Relaxed point defects in BaNi12B6 (R-3m)

Each is one defect in a periodic cell, named by the atoms that it adds and removes. Nearby atoms may have rearranged, and its site needn't be the most stable one. Unless it was free, the lattice is the bulk crystal's, which may come from another functional.

One interstitial B atom (B25Ba4Ni48), relaxed in r2SCAN with the lattice free:
77
Lattice="4.834 -8.3727 0 0 16.7454 0 0 27.909 9.8615" pbc="T T T"
Ba 0.001 16.744 0.018
Ni 3.489 -3.57 0.317
B 2.826 -1.633 0.285
B 0.001 3.26 0.285
Ni 1.347 4.803 0.317
B 2.01 6.74 0.285
Ni 0.001 7.134 0.317
Ni 3.062 0.279 1.246
Ni 1.775 2.508 1.246
Ni 3.548 5.58 1.246
Ni 1.775 8.652 1.246
Ni 3.062 10.881 1.246
Ni 1.288 13.953 1.246
B 2.01 4.42 2.208
Ni 1.347 6.357 2.175
B 0.001 7.9 2.208
B 2.826 12.793 2.208
Ni 3.489 14.73 2.175
Ni 0.001 20.771 2.175
Ba 0.001 11.162 2.474
B 2.832 9.527 2.735
B 0.001 14.431 2.735
B 2.004 17.9 2.735
Ni 3.479 7.588 2.768
Ni 1.357 15.961 2.768
Ni 0.001 18.309 2.768
Ni 3.047 5.304 3.707
Ni 1.285 8.356 3.707
Ni 3.073 11.453 3.707
Ni 1.789 13.677 3.707
Ni 3.551 16.729 3.707
Ni 1.763 19.826 3.707
Ni 3.508 9.137 4.625
Ni 0.001 15.211 4.625
Ni 1.329 17.51 4.625
B 2.006 15.586 4.677
B 0.001 19.058 4.677
B 2.831 23.959 4.677
Ba 0.001 22.325 4.944
B 2.059 12.35 5.194
Ni 3.399 18.705 5.226
B 2.778 20.722 5.194
B 0.001 25.532 5.194
Ni 1.437 27.078 5.226
Ni 0.001 29.566 5.226
Ni 3.051 16.443 6.177
Ni 1.266 19.535 6.177
Ni 3.051 22.626 6.177
Ni 1.786 24.816 6.177
B 0.001 27.907 6.177
Ni 3.57 27.907 6.177
Ni 1.786 30.998 6.177
Ni 3.399 20.364 7.128
Ni 0.001 26.249 7.128
Ni 1.437 28.736 7.128
B 2.778 18.347 7.16
B 2.059 26.719 7.16
B 0.001 30.283 7.16
Ba 0.001 33.489 7.41
Ni 1.329 21.559 7.729
B 2.006 23.483 7.677
Ni 0.001 23.858 7.729
Ni 3.508 29.932 7.729
B 2.831 31.856 7.677
B 0.001 36.756 7.677
Ni 3.551 22.34 8.647
Ni 1.789 25.393 8.647
Ni 3.073 27.616 8.647
Ni 1.285 30.713 8.647
Ni 3.047 33.765 8.647
Ni 1.763 35.989 8.647
B 2.832 29.542 9.619
Ni 3.479 31.481 9.586
Ni 0.001 37.505 9.586
B 2.004 37.915 9.619
Ni 1.357 39.854 9.586
B 0.001 41.383 9.619
